Relaxed point defects in CeMn2Ge4O12 (P4/nbm)

Each is one defect in a periodic cell, named by the atoms that it adds and removes. Nearby atoms may have rearranged, and its site needn't be the most stable one. Unless it was free, the lattice is the bulk crystal's, which may come from another functional.

One interstitial Li atom (Ce4Ge16LiMn8O48, net moment 41 μB), relaxed in r2SCAN with the lattice free:
77
Lattice="0 0 -9.7463 -9.8911 0 4.8731 0 9.8911 -4.8731" pbc="T T T"
O -1.605 9.298 -13.41
O -1.599 5.538 -10.924
O -0.563 8.291 -10.916
O -3.324 9.298 -10.929
Mn 0.001 0.012 -9.737
Mn -4.93 4.943 -9.737
Mn -0.082 4.86 -9.683
Ce -2.459 7.423 -9.733
O -5.535 3.337 -8.537
O -3.324 5.548 -8.537
O -0.563 6.556 -8.55
O -4.348 8.298 -8.517
O -1.599 9.308 -8.542
O -3.627 1.315 -8.162
O -1.302 3.64 -8.162
O -6.22 6.233 -8.193
O -8.6 8.613 -8.193
Ge -2.464 0.258 -7.296
Ge -4.684 2.478 -7.296
Ge -0.244 2.478 -7.296
Ge -2.464 4.698 -7.296
Ge -7.391 5.212 -7.306
Ge -9.621 7.442 -7.306
Ge -5.198 7.405 -7.306
Ge -7.428 9.635 -7.306
O -1.302 1.315 -6.431
O -3.627 3.64 -6.431
O -8.467 6.366 -6.402
O -6.353 8.48 -6.402
O -5.535 1.618 -6.056
O -9.295 3.343 -6.051
O -1.605 5.548 -6.056
O -0.581 8.298 -6.076
O -3.33 9.308 -6.051
O -6.542 4.379 -6.043
O -4.366 6.556 -6.043
Mn -4.93 0.012 -4.855
Mn -0.082 0.095 -4.909
Ce -7.41 2.483 -4.86
Mn -4.847 4.86 -4.909
Mn 0.001 4.943 -4.855
Li -7.41 7.423 -4.86
Ce -2.47 7.423 -4.86
O -9.285 1.618 -3.664
O -5.525 3.343 -3.669
O -8.277 4.379 -3.677
O -3.33 5.538 -3.669
O -4.366 8.291 -3.677
O -6.535 0.594 -3.643
O -0.581 6.548 -3.643
O -3.628 1.314 -3.292
O -1.301 3.641 -3.292
O -6.353 6.366 -3.317
O -8.467 8.48 -3.317
Ge -2.464 0.267 -2.423
Ge -4.675 2.478 -2.423
Ge -0.254 2.478 -2.423
Ge -2.464 4.688 -2.423
Ge -7.428 5.212 -2.413
Ge -9.621 7.405 -2.413
Ge -5.198 7.442 -2.413
Ge -7.391 9.635 -2.413
O -1.301 1.314 -1.554
O -3.628 3.641 -1.554
O -8.6 6.233 -1.526
O -6.22 8.613 -1.526
O -8.277 0.576 -1.17
O -5.525 1.612 -1.178
O -9.285 3.337 -1.182
O -6.535 4.361 -1.203
O -4.348 6.548 -1.203
Ce -7.41 2.472 0.013
Mn -4.847 0.095 0.063
O -6.542 0.576 1.196
O -9.295 1.612 1.204
O -8.285 4.361 1.23
O -8.285 0.594 3.67
